Ba2SrRuO6 (R-3)

The starting structure is a guess, made by putting other elements into another crystal's structure, and relaxing or resizing it with learned potentials.

Method
PBEsol: plane-wave DFT (our DFT code), gave the structure
MACE-MPA-0: machine-learned potential, relaxed for itself
r2SCAN: meta-GGA DFT (our DFT code), relaxed for itself

Computing times, on virtual CPUs of a shared AMD EPYC server
Method | k-points | One run
PBEsol (our DFT code) | 7×7×7 | 91 s on 1 CPU
SCAN+rVV10 (VASP) | 7×7×7 | not given
r2SCAN (our DFT code) | 7×7×7 | 76 s on 1 CPU
HISS (our DFT code) | 7×7×7 | 3 min on 12 CPUs
HSE06 (our DFT code) | 7×7×7 | 3.1 min on 12 CPUs
MACE-MPA-0 | n/a | under 1 s on 1 CPU
PBEsol+DMFT (w2dynamics) | 6×6×6 | not given
One run is the wall time to compute the 10-atom cell from scratch, at fixed geometry with those k-points, plus any analysis of its bands, orbitals and charges, which differs between methods. DMFT's k-points and times are for primitive cells, which can have fewer atoms, and one run covers its bands and all the iterations of its loop.

PBEsol often misses the gap of magnetic compounds like this one. The density of states is a broadened average over interpolated bands, and can be 20% or more from the value at the Fermi level itself. Bulk Ba2SrRuO6 was computed with parallel spins. At its relaxed geometry under PBEsol, the lower of two antiparallel starts ends about 15 meV per magnetic atom lower, so the moment, gap and stability given are not the ground state's.

Structure
{"space_group": "R-3 (No. 148, hexagonal axes)", "abc_angstrom": [6.06, 6.06, 14.329], "angles": [90, 90, 120], "sites": [["O", "18f", 0.2478, 0.3765, 0.0898], ["Sr", "3a", 0, 0, 0], ["Ru", "3b", 0, 0, 0.5], ["Ba", "6c", 0, 0, 0.2537]]}

Stability
At 0 K, PBEsol finds it unstable against strain.

Properties
Property | PBEsol | MACE-MPA-0 | r2SCAN
Formation energy (eV/atom) | −2.207 | −2.253 | −2.348
Spin moment per atom (μB) | 0.20 | n/a | 0.20
Volume per atom (Å³) | 15.19 | 16.14 | 15.55
Bulk modulus (GPa) | n/a | 96 | n/a
Density of states at E_F (states/eV per atom) | 0.55 | n/a | 0.54
Highest phonon at Γ (cm⁻¹) | 728 | 685 | 738

It has no band gap in PBEsol, and the states at the Fermi level are mainly O p and Ru d. Dynamical mean-field theory (PBEsol+DMFT in w2dynamics; U = 4.8 eV and J = 0.62 eV on Ru d; a static U of 8 eV on O p) describes the paramagnet at 600 K. Such results depend on U and J, and some true Mott insulators stay metals. The paramagnet is a metal whose quasiparticles are damped, so its mass enhancement is rough. It has a mass enhancement of 2.2 and unscreened d moments of up to 1.5 μB.